Relaxed structures from a DFT study of these cases:
- a 2-atom Ir cluster on α-cristobalite SiO2(101) with 4.9 Si-CH3 per nm²
- a single Ir adatom on α-cristobalite SiO2(101) with 4.9 Si-CH3 per nm²
- a 3-atom Ir cluster on α-cristobalite SiO2(101) with 4.9 Si-CH3 per nm²
- a 4-atom Ir cluster on α-cristobalite SiO2(101) with 4.9 Si-CH3 per nm²
- a 5-atom Ir cluster on α-cristobalite SiO2(101) with 4.9 Si-CH3 per nm²
- a 6-atom Ir cluster on α-cristobalite SiO2(101) with 4.9 Si-CH3 per nm²

They can include metastable forms and reference structures, such as a clean host or a free molecule. Learned potentials proposed many of the starting structures, and made any amorphous part.

A slab (C8H32Ir4O56Si32, net moment 2 μB), relaxed in PBEsol with the first 40 atoms held:
132
Lattice="12.8567 0 0 -2.0524 12.6918 0 0 0 27.8" pbc="T T F"
H 7.08 2.814 2
H 3.353 5.987 2
H -0.375 9.16 2
H 8.755 12.333 2
H 1.73 0.184 2.474
H 10.859 3.357 2.474
H 7.132 6.53 2.474
H 3.405 9.703 2.474
O 5.86 1.102 3.332
O 2.133 4.275 3.332
O 11.262 7.448 3.332
O 7.535 10.621 3.332
Si 6.589 2.542 3.355
Si 2.862 5.715 3.355
Si -0.866 8.888 3.355
Si 8.264 12.061 3.355
Si 2.254 0.294 3.843
O 9.266 0.518 3.774
Si 11.383 3.467 3.843
O 5.539 3.691 3.774
Si 7.656 6.64 3.843
O 1.812 6.864 3.774
Si 3.929 9.813 3.843
O 10.942 10.037 3.774
O 0 2.816 3.898
O 9.129 5.989 3.898
O 5.402 9.162 3.898
O 1.675 12.335 3.898
Si 5.232 0.017 4.345
O 2.383 1.84 4.29
Si 1.505 3.19 4.345
O 11.512 5.013 4.29
Si 10.634 6.363 4.345
O 7.785 8.186 4.29
Si 6.907 9.536 4.345
O 4.058 11.359 4.29
O 7.806 2.577 4.414
O 4.078 5.75 4.414
O 0.351 8.923 4.414
O 9.48 12.096 4.414
Si 1.653 8.068 4.839
Si 10.785 11.243 4.846
Si 9.106 1.719 4.856
O 10.414 2.674 4.881
Si 5.378 4.893 4.859
O 6.685 5.85 4.882
O 2.962 9.021 4.88
O -0.766 12.196 4.881
O 5.273 0.607 5.859
O 1.544 3.809 5.852
O 10.678 6.956 5.864
O 6.932 10.06 5.899
O 8.888 1.123 6.345
O 1.426 7.439 6.3
O 10.572 10.656 6.334
O 5.167 4.325 6.362
O 0.209 2.124 7.348
O 9.229 5.3 7.319
Si 10.086 6.672 7.346
Si 4.736 0.382 7.373
Si 0.985 3.543 7.353
Si 6.393 9.868 7.418
O 1.898 11.67 7.471
O 5.552 8.488 7.555
O 3.719 1.587 7.741
Si 9.533 1.303 7.824
O -0.047 4.712 7.788
Si 2.031 7.639 7.785
O 9.108 7.904 7.764
Si -1.627 10.845 7.803
O 5.422 11.104 7.792
O 10.988 0.593 7.881
O 7.216 3.743 7.948
Si 5.768 4.459 7.864
O 3.467 6.875 7.865
O -0.186 10.118 7.867
O 2.273 9.201 8.138
O 9.694 2.868 8.23
O -1.461 12.395 8.248
O 5.927 6.017 8.333
Si 12.483 1.015 8.387
Si 8.728 4.174 8.388
Si 4.923 7.293 8.447
Si 1.308 10.492 8.435
O 5.954 0.436 8.45
O 2.171 3.555 8.465
O 11.212 6.595 8.512
O 7.581 9.847 8.545
O 0.947 6.984 8.775
O 10.205 10.143 8.839
O 8.562 0.587 8.905
Si 3.505 2.718 8.894
O 4.768 3.748 8.916
Si -0.232 5.876 8.925
Si 8.982 9.087 8.872
Si 5.22 12.284 8.905
C 12.425 1.609 10.133
C 8.743 4.773 10.135
H 11.693 2.427 10.219
H 4.046 8.729 10.203
C 1.209 10.856 10.238
H 7.985 5.562 10.259
H 10.125 7.725 10.286
C 4.649 7.752 10.255
H 9.723 5.182 10.431
H 0.475 11.665 10.426
H 0.54 1.988 10.48
H 2.572 1.237 10.646
C 3.351 2.011 10.589
C 9.19 8.423 10.614
C 5.048 11.624 10.618
H 0.734 4.574 10.745
C -0.117 5.288 10.681
H 4.092 6.842 10.669
H 4.216 10.908 10.713
H 2.166 11.189 10.678
H 12.111 0.795 10.805
H 8.489 3.949 10.82
H 4.307 1.545 10.877
H 5.545 7.937 10.867
H 5.978 11.113 10.913
H 11.851 4.759 11.062
H 8.402 7.805 11.064
Ir 0.436 9.177 11.193
H 3.12 2.795 11.327
Ir 2.597 8.019 11.287
H 9.432 9.3 11.268
H 4.871 12.441 11.335
Ir 11.224 8.021 11.632
Ir 0.513 6.83 11.867
H 0.66 9.961 12.508
H -0.122 6.035 13.083

A slab (C8H32Ir4O56Si32, net moment 4 μB), relaxed in rev-vdW-DF2 with the first 40 atoms held:
132
Lattice="12.8567 0 0 -2.0524 12.6918 0 0 0 27.8" pbc="T T F"
H 7.08 2.814 2
H 3.353 5.987 2
H -0.375 9.16 2
H 8.755 12.333 2
H 1.73 0.184 2.474
H 10.859 3.357 2.474
H 7.132 6.53 2.474
H 3.405 9.703 2.474
O 5.86 1.102 3.332
O 2.133 4.275 3.332
O 11.262 7.448 3.332
O 7.535 10.621 3.332
Si 6.589 2.542 3.355
Si 2.862 5.715 3.355
Si -0.866 8.888 3.355
Si 8.264 12.061 3.355
Si 2.254 0.294 3.843
O 9.266 0.518 3.774
Si 11.383 3.467 3.843
O 5.539 3.691 3.774
Si 7.656 6.64 3.843
O 1.812 6.864 3.774
Si 3.929 9.813 3.843
O 10.942 10.037 3.774
O 0 2.816 3.898
O 9.129 5.989 3.898
O 5.402 9.162 3.898
O 1.675 12.335 3.898
Si 5.232 0.017 4.345
O 2.383 1.84 4.29
Si 1.505 3.19 4.345
O 11.512 5.013 4.29
Si 10.634 6.363 4.345
O 7.785 8.186 4.29
Si 6.907 9.536 4.345
O 4.058 11.359 4.29
O 7.806 2.577 4.414
O 4.078 5.75 4.414
O 0.351 8.923 4.414
O 9.48 12.096 4.414
Si 9.104 1.717 4.861
O 10.416 2.673 4.892
Si 5.377 4.889 4.86
O 6.688 5.847 4.891
Si 1.65 8.062 4.861
O 2.962 9.019 4.891
Si 10.78 11.236 4.855
O -0.767 12.195 4.891
O 5.269 0.643 5.853
O 1.558 3.796 5.857
O 10.675 6.98 5.859
O 6.95 10.147 5.861
O 8.875 1.115 6.349
O 5.155 4.278 6.345
O 10.56 10.612 6.332
O 1.425 7.461 6.352
Si 4.72 0.364 7.357
O 0.219 2.127 7.422
Si 1 3.546 7.359
O 9.374 5.26 7.376
Si 10.127 6.696 7.361
O 5.63 8.439 7.38
Si 6.382 9.874 7.359
O 1.922 11.613 7.367
O -0.036 4.744 7.729
O 10.999 0.541 7.842
Si 9.538 1.252 7.826
O 3.666 1.526 7.788
Si 5.814 4.425 7.824
Si 2.091 7.61 7.828
O 9.077 7.862 7.795
Si -1.63 10.78 7.803
O 5.343 11.048 7.778
O 7.276 3.714 7.861
O 3.544 6.887 7.859
O -0.177 10.059 7.853
O -1.442 12.343 8.213
O 9.721 2.808 8.282
O 5.997 5.984 8.258
O 2.27 9.164 8.273
Si 12.488 0.952 8.389
Si 8.766 4.135 8.393
Si 5.036 7.303 8.394
Si 1.313 10.491 8.387
O 5.926 0.409 8.455
O 2.198 3.587 8.466
O 11.319 6.733 8.477
O 7.577 9.902 8.477
O 8.561 0.512 8.889
Si 3.521 2.72 8.901
O 4.833 3.691 8.887
Si -0.196 5.894 8.883
O 1.111 6.866 8.895
Si 8.93 9.081 8.871
O 10.214 10.076 8.855
Si 5.192 12.236 8.896
C 8.675 4.733 10.147
C 1.221 11.083 10.138
C 12.384 1.411 10.183
H 7.867 5.475 10.237
C 4.953 7.857 10.161
H 4.137 8.583 10.291
H 0.395 11.801 10.25
H 11.549 2.105 10.355
H 11.633 4.396 10.472
C -0.322 5.03 10.532
H 9.604 5.202 10.498
H 5.884 8.329 10.502
H 2.147 11.56 10.486
H 0.446 1.876 10.564
C 3.359 2.095 10.635
H 0.549 4.361 10.617
C 8.873 8.465 10.633
C 5.025 11.592 10.623
H 9.808 7.808 10.707
H 4.228 10.843 10.72
H 12.194 0.5 10.773
H 2.547 1.366 10.753
H 8.438 3.895 10.821
H 4.739 6.997 10.814
H 1.006 10.21 10.794
H 4.298 1.609 10.939
H 8.033 7.823 10.924
H 5.971 11.124 10.934
H 3.177 2.934 11.324
H 8.889 9.345 11.313
H 4.812 12.416 11.32
H -0.52 5.353 11.707
Ir -0.058 7.019 11.684
Ir 10.976 8.634 12.031
Ir 0.254 9.17 12.88
Ir 1.037 7.202 13.875

A slab (C8H32Ir4O56Si32, net moment 2 μB), relaxed in PBEsol with the first 40 atoms held:
132
Lattice="12.8567 0 0 -2.0524 12.6918 0 0 0 27.8" pbc="T T F"
H 7.08 2.814 2
H 3.353 5.987 2
H -0.375 9.16 2
H 8.755 12.333 2
H 1.73 0.184 2.474
H 10.859 3.357 2.474
H 7.132 6.53 2.474
H 3.405 9.703 2.474
O 5.86 1.102 3.332
O 2.133 4.275 3.332
O 11.262 7.448 3.332
O 7.535 10.621 3.332
Si 6.589 2.542 3.355
Si 2.862 5.715 3.355
Si -0.866 8.888 3.355
Si 8.264 12.061 3.355
Si 2.254 0.294 3.843
O 9.266 0.518 3.774
Si 11.383 3.467 3.843
O 5.539 3.691 3.774
Si 7.656 6.64 3.843
O 1.812 6.864 3.774
Si 3.929 9.813 3.843
O 10.942 10.037 3.774
O 0 2.816 3.898
O 9.129 5.989 3.898
O 5.402 9.162 3.898
O 1.675 12.335 3.898
Si 5.232 0.017 4.345
O 2.383 1.84 4.29
Si 1.505 3.19 4.345
O 11.512 5.013 4.29
Si 10.634 6.363 4.345
O 7.785 8.186 4.29
Si 6.907 9.536 4.345
O 4.058 11.359 4.29
O 7.806 2.577 4.414
O 4.078 5.75 4.414
O 0.351 8.923 4.414
O 9.48 12.096 4.414
Si 9.107 1.718 4.859
O 10.414 2.676 4.881
Si 5.378 4.893 4.851
O 6.69 5.841 4.883
Si 1.65 8.064 4.859
O 2.958 9.019 4.883
Si 10.779 11.239 4.854
O -0.767 12.193 4.88
O 1.569 3.801 5.849
O 6.973 10.215 5.822
O 5.278 0.598 5.859
O 10.65 6.964 5.852
O 10.567 10.65 6.345
O 8.894 1.153 6.361
O 5.161 4.314 6.355
O 1.448 7.477 6.367
O 5.686 8.515 7.283
Si 6.434 9.947 7.328
Si 4.766 0.458 7.388
O 0.202 2.178 7.412
Si 1.016 3.568 7.351
Si 10.164 6.774 7.383
O 9.423 5.346 7.557
O 1.856 11.788 7.566
O 3.85 1.753 7.709
O 0.036 4.809 7.715
Si 9.544 1.31 7.842
Si 5.852 4.555 7.796
O 3.621 7.031 7.835
Si 2.158 7.709 7.808
O 9.145 7.96 7.783
Si -1.639 10.844 7.819
O 5.389 11.103 7.78
O 11.006 0.617 7.874
O 7.273 3.797 7.878
O -0.179 10.141 7.869
O 6.058 6.106 8.175
O 2.262 9.266 8.205
O -1.452 12.406 8.221
O 9.696 2.864 8.298
O 5.995 0.482 8.445
Si 12.493 1.019 8.41
O 11.452 6.893 8.377
Si 5.123 7.444 8.385
O 7.641 9.986 8.418
O 2.198 3.583 8.464
Si 8.754 4.184 8.482
Si 1.284 10.557 8.46
O 8.593 0.555 8.91
Si 3.526 2.77 8.95
O 4.808 3.887 8.93
Si -0.193 5.927 8.867
O 1.19 6.905 8.929
Si 8.953 9.14 8.896
O 10.245 10.136 8.903
Si 5.231 12.279 8.904
C 5.246 8.182 10.065
H 6.081 8.899 10.11
C 12.458 1.522 10.183
H 2.797 0.883 10.317
H 11.717 2.319 10.345
C 8.563 4.662 10.254
H 4.307 8.711 10.297
C 1.199 10.881 10.275
H 11.378 4.588 10.429
H 7.676 5.309 10.371
C 3.388 1.795 10.507
H 0.578 1.887 10.534
C -0.565 5.202 10.514
H 0.288 11.441 10.537
Ir 4.07 5.024 10.551
C 8.777 8.486 10.609
H 2.067 11.444 10.647
C 5.013 11.674 10.63
H 9.429 5.203 10.663
Ir 2.346 6.555 10.702
H 7.986 7.726 10.693
H 4.191 10.952 10.73
H 12.171 0.66 10.805
H 4.395 1.484 10.828
H 1.171 9.916 10.809
H 8.397 3.764 10.87
H 0.264 4.571 10.868
H 5.369 7.414 10.851
H 9.729 8.031 10.923
H 5.933 11.184 10.984
H 2.938 2.377 11.324
H -0.734 5.98 11.275
H 8.546 9.298 11.316
H 4.81 12.528 11.296
Ir 4.502 5.328 12.773
Ir 2.795 6.853 12.919

A slab (C8H32Ir4O56Si32, net moment 2 μB), relaxed in rev-vdW-DF2 with the first 40 atoms held:
132
Lattice="12.8567 0 0 -2.0524 12.6918 0 0 0 27.8" pbc="T T F"
H 7.08 2.814 2
H 3.353 5.987 2
H -0.375 9.16 2
H 8.755 12.333 2
H 1.73 0.184 2.474
H 10.859 3.357 2.474
H 7.132 6.53 2.474
H 3.405 9.703 2.474
O 5.86 1.102 3.332
O 2.133 4.275 3.332
O 11.262 7.448 3.332
O 7.535 10.621 3.332
Si 6.589 2.542 3.355
Si 2.862 5.715 3.355
Si -0.866 8.888 3.355
Si 8.264 12.061 3.355
Si 2.254 0.294 3.843
O 9.266 0.518 3.774
Si 11.383 3.467 3.843
O 5.539 3.691 3.774
Si 7.656 6.64 3.843
O 1.812 6.864 3.774
Si 3.929 9.813 3.843
O 10.942 10.037 3.774
O 0 2.816 3.898
O 9.129 5.989 3.898
O 5.402 9.162 3.898
O 1.675 12.335 3.898
Si 5.232 0.017 4.345
O 2.383 1.84 4.29
Si 1.505 3.19 4.345
O 11.512 5.013 4.29
Si 10.634 6.363 4.345
O 7.785 8.186 4.29
Si 6.907 9.536 4.345
O 4.058 11.359 4.29
O 7.806 2.577 4.414
O 4.078 5.75 4.414
O 0.351 8.923 4.414
O 9.48 12.096 4.414
Si 9.104 1.715 4.864
O 10.416 2.675 4.891
Si 5.375 4.89 4.86
O 6.691 5.84 4.892
Si 1.648 8.06 4.865
O 2.959 9.018 4.893
Si 10.777 11.236 4.86
O -0.766 12.192 4.89
O 1.575 3.813 5.848
O 6.972 10.239 5.817
O 5.289 0.608 5.857
O 10.654 6.977 5.852
O 10.553 10.629 6.346
O 8.88 1.134 6.362
O 5.145 4.302 6.363
O 1.44 7.456 6.369
Si 1.003 3.573 7.345
O 5.698 8.508 7.252
Si 6.427 9.958 7.321
Si 4.758 0.453 7.38
O 0.202 2.17 7.396
Si 10.15 6.776 7.379
O 9.413 5.338 7.536
O 1.863 11.767 7.549
O 3.815 1.74 7.685
O 0.004 4.806 7.702
Si 9.545 1.291 7.839
Si 5.84 4.533 7.809
O 3.628 7.003 7.833
Si 2.159 7.679 7.811
O 9.118 7.957 7.778
O -0.175 10.108 7.845
Si -1.634 10.821 7.815
O 5.361 11.096 7.788
O 11.008 0.588 7.856
O 7.265 3.769 7.878
O 6.061 6.09 8.183
O 2.276 9.241 8.204
O -1.434 12.39 8.203
O 9.708 2.852 8.284
Si 12.498 1 8.391
O 11.434 6.897 8.389
Si 5.135 7.442 8.362
O 7.634 10.003 8.416
Si 1.289 10.532 8.445
O 5.978 0.494 8.455
O 2.181 3.596 8.47
Si 8.753 4.17 8.468
O 8.59 0.546 8.916
Si 3.506 2.757 8.93
O 4.793 3.87 8.948
Si -0.207 5.922 8.867
O 1.194 6.875 8.937
Si 8.941 9.141 8.898
O 10.249 10.124 8.909
Si 5.214 12.281 8.914
C 5.249 8.213 10.038
H 6.032 8.982 10.062
C 12.441 1.492 10.174
C 8.559 4.652 10.247
H 2.768 0.874 10.294
H 11.653 2.239 10.344
H 4.286 8.683 10.286
C 1.173 10.856 10.265
H 11.392 4.524 10.398
H 7.662 5.279 10.368
C 3.351 1.786 10.493
H 0.535 1.91 10.532
C -0.58 5.17 10.508
H 0.255 11.41 10.511
C 8.762 8.473 10.612
C 4.993 11.685 10.649
Ir 4.137 5.014 10.661
H 9.413 5.207 10.654
H 7.987 7.699 10.687
H 2.027 11.421 10.66
H 12.205 0.607 10.785
H 4.352 1.481 10.836
Ir 2.378 6.534 10.752
H 5.445 7.471 10.827
H 1.137 9.891 10.795
H 4.186 10.948 10.752
H 8.414 3.75 10.862
H 0.26 4.564 10.874
H 9.721 8.034 10.927
H 5.919 11.223 11.019
H 2.878 2.359 11.301
H -0.796 5.932 11.271
H 8.513 9.274 11.322
H 4.764 12.543 11.301
Ir 4.537 5.372 12.899
Ir 2.797 6.894 12.979

A slab (C8H32Ir5O56Si32, net moment 1 μB), relaxed in r2SCAN+rVV10 with the first 40 atoms held:
133
Lattice="12.8567 0 0 -2.0524 12.6918 0 0 0 27.8" pbc="T T F"
H 7.08 2.814 2
H 3.353 5.987 2
H -0.375 9.16 2
H 8.755 12.333 2
H 1.73 0.184 2.474
H 10.859 3.357 2.474
H 7.132 6.53 2.474
H 3.405 9.703 2.474
O 5.86 1.102 3.332
O 2.133 4.275 3.332
O 11.262 7.448 3.332
O 7.535 10.621 3.332
Si 6.589 2.542 3.355
Si 2.862 5.715 3.355
Si -0.866 8.888 3.355
Si 8.264 12.061 3.355
Si 2.254 0.294 3.843
O 9.266 0.518 3.774
Si 11.383 3.467 3.843
O 5.539 3.691 3.774
Si 7.656 6.64 3.843
O 1.812 6.864 3.774
Si 3.929 9.813 3.843
O 10.942 10.037 3.774
O 0 2.816 3.898
O 9.129 5.989 3.898
O 5.402 9.162 3.898
O 1.675 12.335 3.898
Si 5.232 0.017 4.345
O 2.383 1.84 4.29
Si 1.505 3.19 4.345
O 11.512 5.013 4.29
Si 10.634 6.363 4.345
O 7.785 8.186 4.29
Si 6.907 9.536 4.345
O 4.058 11.359 4.29
O 7.806 2.577 4.414
O 4.078 5.75 4.414
O 0.351 8.923 4.414
O 9.48 12.096 4.414
Si 9.103 1.719 4.838
Si 5.378 4.896 4.84
Si 1.648 8.066 4.841
Si 10.777 11.238 4.843
O 10.406 2.674 4.865
O 6.683 5.846 4.863
O 2.952 9.019 4.863
O -0.775 12.191 4.864
O 5.273 0.629 5.842
O 1.538 3.798 5.847
O 10.683 6.971 5.845
O 6.94 10.158 5.84
O 8.886 1.111 6.313
O 5.181 4.308 6.324
O 1.436 7.46 6.317
O 10.562 10.638 6.322
Si 4.73 0.339 7.332
O 0.227 2.093 7.343
Si 0.986 3.516 7.336
Si 10.149 6.712 7.342
O 5.673 8.438 7.342
Si 6.408 9.874 7.339
O 1.929 11.604 7.347
O 9.38 5.288 7.369
O 3.676 1.492 7.749
O 10.987 0.568 7.836
Si 9.529 1.252 7.783
Si 5.797 4.458 7.806
O -0.041 4.68 7.776
O 3.554 6.93 7.815
Si 2.09 7.605 7.786
O 9.113 7.872 7.759
O -0.188 10.097 7.826
Si -1.65 10.781 7.794
O 5.376 11.034 7.788
O 7.264 3.773 7.871
O 9.694 2.814 8.195
O 2.232 9.156 8.222
O -1.495 12.333 8.228
Si 12.48 0.966 8.343
Si 8.772 4.139 8.318
O 5.956 5.997 8.269
Si 1.305 10.483 8.342
O 5.931 0.379 8.415
O 2.187 3.523 8.426
O 11.347 6.721 8.429
Si 5.034 7.342 8.36
O 7.626 9.908 8.407
O 8.546 0.534 8.835
Si 3.523 2.696 8.823
O 4.808 3.672 8.802
O 1.116 6.852 8.827
O 10.237 10.034 8.845
Si -0.18 5.883 8.861
Si 8.937 9.062 8.855
Si 5.203 12.238 8.87
C 12.416 1.553 10.091
C 8.784 4.653 10.118
C 4.935 7.984 10.076
H 4.121 8.71 10.138
C 1.228 11.063 10.091
H 11.613 2.283 10.205
H 0.401 11.767 10.206
H 7.781 5.126 10.322
H 0.487 2.03 10.412
H 9.565 5.356 10.408
H 5.853 8.479 10.399
H 2.143 11.561 10.416
C 3.419 2.031 10.546
C -0.329 5.266 10.59
H 7.956 7.648 10.632
C 8.75 8.394 10.561
C 5.037 11.657 10.605
H 2.638 1.289 10.721
H 8.989 3.712 10.688
H 11.741 4.521 10.714
H 4.247 10.919 10.737
H 12.208 0.719 10.765
H 4.37 1.55 10.804
H 4.724 7.172 10.781
H 1.044 10.219 10.76
H 0.618 4.811 10.894
H 9.686 7.928 10.879
H 5.975 11.208 10.942
H 3.107 2.849 11.286
H -0.53 6.094 11.274
H 8.523 9.193 11.27
H 4.822 12.518 11.251
Ir 7.335 3.937 11.92
Ir 4.668 3.657 12.07
Ir 3.546 5.63 12.883
Ir 5.888 5.557 12.931
Ir 6.256 2.182 13.036

A slab (C8H32Ir5O56Si32, net moment 3 μB), relaxed in r2SCAN+rVV10 with the first 40 atoms held:
133
Lattice="12.8567 0 0 -2.0524 12.6918 0 0 0 27.8" pbc="T T F"
H 7.08 2.814 2
H 3.353 5.987 2
H -0.375 9.16 2
H 8.755 12.333 2
H 1.73 0.184 2.474
H 10.859 3.357 2.474
H 7.132 6.53 2.474
H 3.405 9.703 2.474
O 5.86 1.102 3.332
O 2.133 4.275 3.332
O 11.262 7.448 3.332
O 7.535 10.621 3.332
Si 6.589 2.542 3.355
Si 2.862 5.715 3.355
Si -0.866 8.888 3.355
Si 8.264 12.061 3.355
Si 2.254 0.294 3.843
O 9.266 0.518 3.774
Si 11.383 3.467 3.843
O 5.539 3.691 3.774
Si 7.656 6.64 3.843
O 1.812 6.864 3.774
Si 3.929 9.813 3.843
O 10.942 10.037 3.774
O 0 2.816 3.898
O 9.129 5.989 3.898
O 5.402 9.162 3.898
O 1.675 12.335 3.898
Si 5.232 0.017 4.345
O 2.383 1.84 4.29
Si 1.505 3.19 4.345
O 11.512 5.013 4.29
Si 10.634 6.363 4.345
O 7.785 8.186 4.29
Si 6.907 9.536 4.345
O 4.058 11.359 4.29
O 7.806 2.577 4.414
O 4.078 5.75 4.414
O 0.351 8.923 4.414
O 9.48 12.096 4.414
Si 9.102 1.72 4.843
Si 5.374 4.893 4.843
Si 1.649 8.065 4.844
Si 10.778 11.238 4.844
O 10.409 2.671 4.868
O 6.681 5.845 4.865
O 2.952 9.021 4.865
O -0.773 12.19 4.866
O 5.265 0.622 5.845
O 1.566 3.855 5.821
O 10.697 6.963 5.843
O 6.925 10.17 5.835
O 8.891 1.128 6.332
O 5.162 4.294 6.324
O 1.438 7.466 6.325
O 10.572 10.649 6.334
O 0.312 2.097 7.235
Si 1.033 3.543 7.31
Si 10.156 6.702 7.339
O 5.602 8.434 7.287
Si 6.384 9.843 7.318
Si 4.762 0.359 7.354
O 9.376 5.289 7.378
O 1.972 11.619 7.429
O 9.154 7.902 7.723
O 11.044 0.637 7.795
Si 9.576 1.292 7.783
O 3.733 1.52 7.788
O 7.271 3.764 7.828
Si 5.809 4.449 7.795
O -0.026 4.664 7.786
O 3.535 6.909 7.849
Si 2.078 7.602 7.801
O -0.172 10.126 7.844
Si -1.623 10.822 7.796
O 5.377 11.008 7.813
O 9.685 2.832 8.246
O 5.968 6.003 8.22
O 2.232 9.151 8.242
O -1.47 12.37 8.219
Si 12.541 1.031 8.284
Si 5.029 7.327 8.332
O 6.016 0.422 8.383
O 2.235 3.557 8.393
Si 8.752 4.163 8.366
O 11.357 6.716 8.421
O 7.594 9.814 8.377
Si 1.32 10.489 8.397
O 8.627 0.485 8.841
O 4.842 3.705 8.848
O 1.107 6.845 8.84
O 10.233 10.071 8.847
Si 3.549 2.723 8.867
Si -0.186 5.869 8.871
Si 8.935 9.052 8.851
Si 5.234 12.227 8.864
C -0.282 1.739 9.987
C 8.667 4.707 10.122
C 5.007 7.963 10.066
H 11.614 2.211 10.221
H 0.502 2.481 10.155
H 7.895 5.47 10.243
H 4.096 8.544 10.228
C 1.222 11.017 10.157
H 5.858 8.61 10.292
H 0.413 11.739 10.294
H 9.608 5.122 10.483
C 8.907 8.319 10.542
H 2.145 11.471 10.521
C 3.355 2.095 10.584
C -0.36 5.274 10.603
H 9.7 7.572 10.626
C 5.008 11.721 10.626
H 0.167 0.837 10.664
H 2.563 1.352 10.676
H 11.721 4.517 10.717
H 4.457 10.775 10.658
H 8.407 3.86 10.762
H 5.004 7.139 10.782
H 7.941 7.858 10.755
H 0.99 10.16 10.795
H 4.286 1.627 10.913
H 0.582 4.844 10.95
Ir 7.316 12.245 10.93
Ir 9.352 10.628 10.976
H 4.419 12.469 11.164
H 3.136 2.911 11.277
H -0.6 6.112 11.263
H 5.851 11.403 11.419
H 9.093 8.943 11.529
Ir 11.689 0.316 11.633
Ir 10.773 11.181 13.037
Ir 8.367 11.464 13.05

A slab (C8H32Ir5O56Si32, net moment 3 μB), relaxed in r2SCAN+rVV10 with the first 40 atoms held:
133
Lattice="12.8567 0 0 -2.0524 12.6918 0 0 0 27.8" pbc="T T F"
H 7.08 2.814 2
H 3.353 5.987 2
H -0.375 9.16 2
H 8.755 12.333 2
H 1.73 0.184 2.474
H 10.859 3.357 2.474
H 7.132 6.53 2.474
H 3.405 9.703 2.474
O 5.86 1.102 3.332
O 2.133 4.275 3.332
O 11.262 7.448 3.332
O 7.535 10.621 3.332
Si 6.589 2.542 3.355
Si 2.862 5.715 3.355
Si -0.866 8.888 3.355
Si 8.264 12.061 3.355
Si 2.254 0.294 3.843
O 9.266 0.518 3.774
Si 11.383 3.467 3.843
O 5.539 3.691 3.774
Si 7.656 6.64 3.843
O 1.812 6.864 3.774
Si 3.929 9.813 3.843
O 10.942 10.037 3.774
O 0 2.816 3.898
O 9.129 5.989 3.898
O 5.402 9.162 3.898
O 1.675 12.335 3.898
Si 5.232 0.017 4.345
O 2.383 1.84 4.29
Si 1.505 3.19 4.345
O 11.512 5.013 4.29
Si 10.634 6.363 4.345
O 7.785 8.186 4.29
Si 6.907 9.536 4.345
O 4.058 11.359 4.29
O 7.806 2.577 4.414
O 4.078 5.75 4.414
O 0.351 8.923 4.414
O 9.48 12.096 4.414
Si 9.105 1.72 4.845
Si 5.375 4.895 4.837
Si 1.648 8.065 4.843
Si 10.783 11.243 4.83
O 10.406 2.676 4.862
O 6.681 5.846 4.863
O 2.953 9.017 4.863
O -0.773 12.194 4.864
O 1.545 3.831 5.831
O 10.699 6.972 5.839
O 5.231 0.592 5.861
O 6.947 10.141 5.853
O 8.911 1.125 6.327
O 5.156 4.298 6.313
O 1.422 7.474 6.323
O 10.61 10.622 6.309
O 0.179 2.194 7.324
Si 0.976 3.594 7.324
Si 10.125 6.736 7.321
O 5.511 8.519 7.324
Si 6.33 9.905 7.326
Si 4.691 0.398 7.374
O 9.315 5.349 7.378
O 1.826 11.697 7.493
O -0.036 4.788 7.728
O 9.121 7.967 7.65
O 5.374 11.129 7.737
Si 9.529 1.318 7.809
O 3.71 1.62 7.757
O 7.238 3.801 7.848
Si 5.787 4.503 7.783
Si 2.038 7.65 7.805
Si -1.644 10.902 7.773
O 10.986 0.635 7.906
O 3.487 6.94 7.875
O -0.241 10.152 8.008
O -1.48 12.454 8.113
O 9.675 2.884 8.191
O 5.957 6.071 8.154
O 2.197 9.208 8.202
Si 4.985 7.363 8.336
O 5.918 0.433 8.43
Si 12.488 1.073 8.37
O 2.173 3.607 8.416
Si 8.73 4.192 8.357
O 11.293 6.773 8.437
O 7.497 9.833 8.464
Si 1.285 10.526 8.484
O 8.527 0.603 8.848
O 4.787 3.816 8.838
Si 8.889 9.088 8.778
O 10.079 10.227 8.764
Si 3.517 2.803 8.858
Si -0.225 5.938 8.862
O 1.044 6.944 8.856
Si 5.195 12.298 8.861
C 12.525 1.638 10.116
C 8.661 4.724 10.121
C 4.976 7.918 10.095
H 7.916 5.512 10.247
H 0.458 2.388 10.262
H 4.143 8.605 10.261
C 1.392 10.979 10.28
H 11.564 2.12 10.359
H 9.733 7.531 10.425
H 5.891 8.438 10.381
H 1.706 12.023 10.375
H 9.617 5.093 10.493
C 9.017 8.355 10.479
C 3.409 2.203 10.59
H 11.727 4.484 10.645
C -0.388 5.278 10.57
C 5.062 11.638 10.57
H 8.361 3.879 10.745
H 2.165 10.338 10.715
H 4.262 10.906 10.676
H 2.614 1.476 10.755
H 4.841 7.063 10.76
H 8.051 7.969 10.811
H 1.429 0.019 10.942
H 4.358 1.743 10.874
H 0.571 4.869 10.896
H 6.005 11.168 10.859
Ir 9.964 10.605 10.962
Ir -0.418 10.703 11.238
H 3.236 3.046 11.264
H -0.658 6.08 11.261
H 4.868 12.451 11.273
H 9.364 8.911 11.433
H 0.104 9.23 11.368
Ir 12.811 0.179 11.533
Ir 9.679 11.265 13.231
Ir -0.853 11.419 13.42
